Relaxed surfaces of Ag2HgGeTeSe3 (Cm)

Miller indices refer to the conventional cell with roughly a = 8.8 Å, b = 8.7 Å, c = 7.5 Å, beta = 125.3°. A slab's termination, or an adsorbate's site, needn't be the most stable one. Unless it was free, the lattice is the bulk crystal's, which may come from another functional.

A (11-1) slab (16 Ag, 8 Ge, 8 Hg, 24 Se and 8 Te atoms), relaxed in r2SCAN+rVV10 with the first 22 atoms held:
64
Lattice="7.358 0 0 -2.7926 11.0661 0 0 0 35.7148" pbc="T T F"
Te 3.624 5.349 14.656
Te -1.451 10.882 14.656
Ge -0.096 1.947 15.116
Ge 2.187 7.48 15.116
Se 5.004 1.278 15.542
Se -0.072 6.811 15.542
Ag 3.507 3.19 16.429
Ag -1.568 8.724 16.429
Se 0.964 3.02 16.932
Se 3.247 8.553 16.932
Hg -0.169 5.39 17.857
Hg 2.114 10.923 17.857
Se 4.709 4.446 18.443
Se -0.367 9.979 18.443
Ag 1.405 1.263 18.794
Ag 3.688 6.796 18.794
Te 6.247 1.006 19.985
Te 1.172 6.539 19.985
Ge 4.81 3.136 20.445
Ge -0.265 8.669 20.445
Se 2.551 2.467 20.871
Se 4.834 8 20.871
Se 1.973 2.389 7.892
Se 4.104 7.576 7.882
Hg -1.08 8.73 8.218
Te 5.69 4.217 8.643
Te 0.995 10.268 8.733
Ag 0.937 4.308 9.262
Ag 3.595 9.559 9.451
Ge 2.223 1.122 9.745
Ge 4.503 6.128 9.814
Ag 1.05 8.256 10.625
Se 0.158 0.346 10.717
Ag 6.081 2.564 10.721
Se 2.298 5.919 10.679
Se -1.434 7.328 11.402
Se 3.603 1.9 11.553
Hg 2.296 3.938 12.668
Hg 4.665 9.357 12.677
Se -0.251 3.311 13.145
Se 2.071 8.849 13.136
Ag 3.809 0.137 13.434
Ag -1.269 5.703 13.425
Ag 1.087 4.407 21.793
Ag 3.384 9.95 21.786
Se 5.887 4.168 22.289
Se 0.838 9.651 22.297
Hg 2.497 0.923 23.095
Hg 4.767 6.504 23.111
Se -0.004 0.169 23.803
Se 2.222 5.67 23.85
Ag 6.629 2.642 24.279
Ag 1.231 8.021 24.342
Te 3.894 2.207 25.135
Te -1.401 7.734 25.279
Ge 2.288 4.181 25.729
Ge 4.654 9.982 25.848
Se 2.252 9.619 26.236
Se 0.225 3.478 26.54
Ag 5.819 5.298 26.523
Ag 2.933 0.361 26.761
Hg 2.756 7.35 27.085
Se 3.436 5.053 27.681
Se -1.927 10.649 27.885

A (11-2) slab (8 Ag, 4 Ge, 4 Hg, 12 Se and 4 Te atoms), relaxed in r2SCAN+rVV10 with the first 12 atoms held:
32
Lattice="5.9854 0 0 -2.6421 10.9123 0 0 0 27.637" pbc="T T F"
Hg 1.396 2.758 11.546
Se 3.154 4.912 11.692
Ag 2.027 7.153 12.369
Se 3.224 9.43 12.627
Ge 4.386 0.325 13.15
Te -0.178 2.418 13.794
Ag 4.611 4.944 13.843
Se 0.408 6.721 14.435
Hg -1.411 8.694 14.868
Se 0.348 10.848 15.013
Ag 1.863 2.176 15.69
Se 3.06 4.453 15.948
Se 3.536 5.764 7.786
Se 3.374 9.934 7.864
Ag 1.676 4.278 8.373
Hg 2.017 8.009 8.791
Ag 4.781 0.48 9.45
Se -0.242 3.122 9.39
Ge 4.598 5.205 9.805
Ag -1.547 9.721 10.214
Te -0.037 7.355 10.503
Se 2.985 0.591 11.218
Ge 1.585 6.245 16.459
Te 2.943 8.401 17.074
Ag 1.351 10.718 17.461
Se 0.107 1.583 17.671
Hg 4.523 4.186 18.221
Ag -0.729 8.122 18.429
Se 0.509 5.867 18.529
Ge 1.966 1.264 18.98
Se 0.139 10.157 19.71
Te 3.051 3.131 20.267

A (041) slab (12 Ag, 6 Ge, 6 Hg, 18 Se and 6 Te atoms), relaxed in r2SCAN+rVV10 with the first 18 atoms held:
48
Lattice="8.5799 0 0 -3.9984 12.8145 0 0 0 25.8888" pbc="T T F"
Se 2.273 2.138 10.796
Se 6.563 2.017 11.146
Ge -2.085 9.845 11.44
Hg 2.093 9.861 11.445
Se 4.547 11.106 11.874
Te -0.102 11.45 11.993
Ag 0.34 6.483 12.241
Ag 4.63 6.331 12.684
Se -1.871 7.865 12.769
Se 2.419 7.745 13.119
Hg 1.947 2.774 13.418
Ge 6.349 2.758 13.413
Se 4.401 4.019 13.847
Te -0.248 4.363 13.966
Ag -3.804 12.211 14.214
Se 6.563 0.778 14.743
Ag 0.486 12.058 14.658
Se 2.273 0.658 15.093
Se 1.638 2.981 7.212
Se 4.245 0.153 7.551
Te -0.053 1.022 7.721
Hg -2.138 11.905 8.278
Ge 2.185 11.951 8.388
Se 1.864 9.523 8.666
Ag 4.179 8.626 9.084
Se -1.982 9.361 9.08
Ge 1.794 3.97 9.363
Te 3.706 5.813 9.607
Ag 0.2 7.791 9.632
Se -0.145 5.291 9.844
Ag 4.448 0.669 10.117
Hg 5.821 4.302 10.216
Ag 0.226 0.482 10.489
Se 0.023 9.484 15.412
Ge 2.039 8.285 15.455
Te 4.132 9.906 15.704
Ag 4.649 5.08 16.288
Hg 5.856 7.965 16.425
Ag 0.144 4.998 16.656
Se 2.342 6.403 16.728
Hg 6.491 2.122 17.13
Ag -0.496 10.942 17.324
Ge 2.144 1.432 17.383
Se 6.622 6.054 17.732
Ag -3.45 11.101 17.803
Se 0.273 2.72 18.071
Te 4.1 2.985 18.121
Se -1.682 12.428 18.933
